Relaxed crystal structures

CaCuO2 (Cmmm), relaxed in r2SCAN:
{"group": "Cmmm", "cell": {"a": 5.408, "b": 11.028, "c": 3.144}, "sites": [["Ca", "4i", 0, 0.1357, 0], ["Cu", "4j", 0, 0.3775, 0.5], ["O", "4f", 0.25, 0.25, 0.5], ["O", "4h", 0.2461, 0, 0.5]]}

Cu3Rh4O8 (R-3m), relaxed in r2SCAN:
{"group": "R-3m", "cell": {"a": 6.183, "c": 16.95}, "sites": [["Cu", "9e", 0.5, 0, 0], ["Rh", "3b", 0, 0, 0.5], ["Rh", "9d", 0.5, 0, 0.5], ["O", "6c", 0, 0, 0.1142], ["O", "18h", 0.4996, 0.5004, 0.1072]]}

Cu3Ir4O12 (Im-3), relaxed in r2SCAN:
{"group": "Im-3", "cell": {"a": 7.371}, "sites": [["Cu", "6b", 0, 0.5, 0.5], ["Ir", "8c", 0.25, 0.25, 0.25], ["O", "24g", 0, 0.1772, 0.3165]]}

Cu3Re4O12 (Im-3), relaxed in r2SCAN:
{"group": "Im-3", "cell": {"a": 7.404}, "sites": [["Cu", "6b", 0, 0.5, 0.5], ["Re", "8c", 0.25, 0.25, 0.25], ["O", "24g", 0, 0.186, 0.3071]]}

Cu3Rh4O8 (C2/m), relaxed in r2SCAN:
{"group": "C2/m", "cell": {"a": 14.394, "b": 3.077, "c": 10.683, "beta": 128.18}, "sites": [["Cu", "2c", 0, 0, 0.5], ["Cu", "4i", 0.4993, 0, 0.2578], ["Rh", "4i", 0.2483, 0, 0.3728], ["Rh", "4i", 0.2526, 0, 0.8757], ["O", "4i", 0.1667, 0, 0.1398], ["O", "4i", 0.6599, 0, 0.3831], ["O", "4i", 0.1615, 0, 0.6341], ["O", "4i", 0.6612, 0, 0.8848]]}

Cu11O6 (C2/m), relaxed in r2SCAN:
{"group": "C2/m", "cell": {"a": 10.2, "b": 5.974, "c": 7.18, "beta": 87.67}, "sites": [["Cu", "2a", 0, 0, 0], ["Cu", "4i", 0.3387, 0, 0.3053], ["Cu", "4e", 0.25, 0.25, 0], ["Cu", "4i", 0.8337, 0, 0.338], ["Cu", "8j", 0.5867, 0.25, 0.342], ["O", "4i", 0.0061, 0, 0.2525], ["O", "4i", 0.3357, 0, 0.5637], ["O", "4i", 0.3427, 0, 0.0535]]}

Cu11O6 (P-3m1), relaxed in r2SCAN:
{"group": "P-3m1", "cell": {"a": 5.922, "c": 7.22}, "sites": [["Cu", "2d", "1/3", "2/3", 0.6572], ["Cu", "3e", 0.5, 0, 0], ["Cu", "6i", 0.1638, 0.8362, 0.3172], ["O", "2c", 0, 0, 0.2257], ["O", "2d", "1/3", "2/3", 0.9116], ["O", "2d", "1/3", "2/3", 0.4036]]}

Cu11O6 (C2/m), relaxed in r2SCAN:
{"group": "C2/m", "cell": {"a": 5.908, "b": 5.96, "c": 12.294, "beta": 91.72}, "sites": [["Cu", "2b", 0, 0.5, 0], ["Cu", "4i", -0.009, 0, 0.3231], ["Cu", "4i", 0.4902, 0, 0.3241], ["Cu", "8j", 0.2287, 0.2444, 0.15], ["Cu", "4f", 0.25, 0.25, 0.5], ["O", "4i", 0.2274, 0, 0.0636], ["O", "4i", 0.2455, 0, 0.4129], ["O", "4i", 0.2656, 0, 0.7646]]}
